Relaxed crystal structures

KAg3Mn(CN)6 (P312), relaxed in r2SCAN:
{"group": "P312", "cell": {"a": 6.757, "c": 8.212}, "sites": [["K", "1a", 0, 0, 0], ["Ag", "3k", 0.8263, 0.1737, 0.5], ["Mn", "1c", "1/3", "2/3", 0], ["C", "6l", 0.3398, 0.0164, 0.2858], ["N", "6l", 0.0756, 0.4065, 0.1643]]}

KAg(CN)2 (P-31m), relaxed in r2SCAN:
{"group": "P-31m", "cell": {"a": 7.231, "c": 8.94}, "sites": [["K", "1a", 0, 0, 0], ["K", "2c", "1/3", "2/3", 0], ["Ag", "3g", 0.5, 0, 0.5], ["C", "6k", 0.3895, 0, 0.2903], ["N", "6k", 0.333, 0, 0.1685]]}

SrAg2(CN)4 (I4/mmm), relaxed in r2SCAN:
{"group": "I4/mmm", "cell": {"a": 4.598, "c": 18.977}, "sites": [["Sr", "2a", 0, 0, 0], ["Ag", "4d", 0, 0.5, 0.25], ["C", "8g", 0, 0.5, 0.1427], ["N", "8g", 0, 0.5, 0.0815]]}

BaAg2(CN)4 (I4/mmm), relaxed in r2SCAN:
{"group": "I4/mmm", "cell": {"a": 4.793, "c": 19.332}, "sites": [["Ba", "2a", 0, 0, 0], ["Ag", "4d", 0, 0.5, 0.25], ["C", "8g", 0, 0.5, 0.1447], ["N", "8g", 0, 0.5, 0.0847]]}

BaAg(CN)3 (P21/m), relaxed in r2SCAN:
{"group": "P2_1/m", "cell": {"a": 4.937, "b": 4.419, "c": 13.803, "beta": 93.75}, "sites": [["Ba", "2e", 0.3142, 0.25, 0.351], ["Ag", "2e", 0.7535, 0.25, 0.0132], ["C", "2e", 0.7812, 0.25, 0.1615], ["N", "2e", 0.7959, 0.25, 0.2458], ["C", "2e", 0.7241, 0.25, 0.8657], ["N", "2e", 0.7063, 0.25, 0.7814], ["C", "2e", 0.1061, 0.25, 0.5854], ["N", "2e", 0.3334, 0.25, 0.5659]]}

KAgCu(CN)3 (Cm), relaxed in r2SCAN:
{"group": "Cm", "cell": {"a": 7.156, "b": 4.187, "c": 12.699, "beta": 104.73}, "sites": [["K", "2a", 0, 0, 0], ["N", "2a", 0.3886, 0, 0.1253], ["C", "2a", 0.5074, 0, 0.2071], ["Ag", "2a", 0.7303, 0, 0.3444], ["C", "2a", 0.9597, 0, 0.478], ["N", "2a", 0.0901, 0, 0.5542], ["Cu", "2a", 0.2935, 0, 0.6731], ["C", "2a", 0.4915, 0, 0.795], ["N", "2a", 0.6124, 0, 0.8763]]}

BaAg(CN)3 (P21/m), relaxed in r2SCAN:
{"group": "P2_1/m", "cell": {"a": 4.948, "b": 4.818, "c": 13.932, "beta": 87.88}, "sites": [["Ba", "2e", 0.2129, 0.25, 0.3447], ["Ag", "2e", 0.7508, 0.25, 0.0046], ["C", "2e", 0.7327, 0.25, 0.1509], ["N", "2e", 0.7212, 0.25, 0.2343], ["C", "2e", 0.7658, 0.25, 0.8586], ["N", "2e", 0.7731, 0.25, 0.7752], ["C", "2e", 0.674, 0.25, 0.477], ["N", "2e", 0.814, 0.25, 0.5429]]}

RaAg2Cu2(CN)6 (Immm), relaxed in r2SCAN:
{"group": "Immm", "cell": {"a": 4.886, "b": 4.842, "c": 29.115}, "sites": [["Ra", "2a", 0, 0, 0], ["N", "4j", 0.5, 0, 0.0578], ["C", "4j", 0.5, 0, 0.0976], ["Ag", "4j", 0.5, 0, 0.1674], ["C", "4j", 0.5, 0, 0.2372], ["N", "4j", 0.5, 0, 0.277], ["Cu", "4j", 0.5, 0, 0.339], ["C", "4j", 0.5, 0, 0.4013], ["N", "4j", 0.5, 0, 0.4413]]}
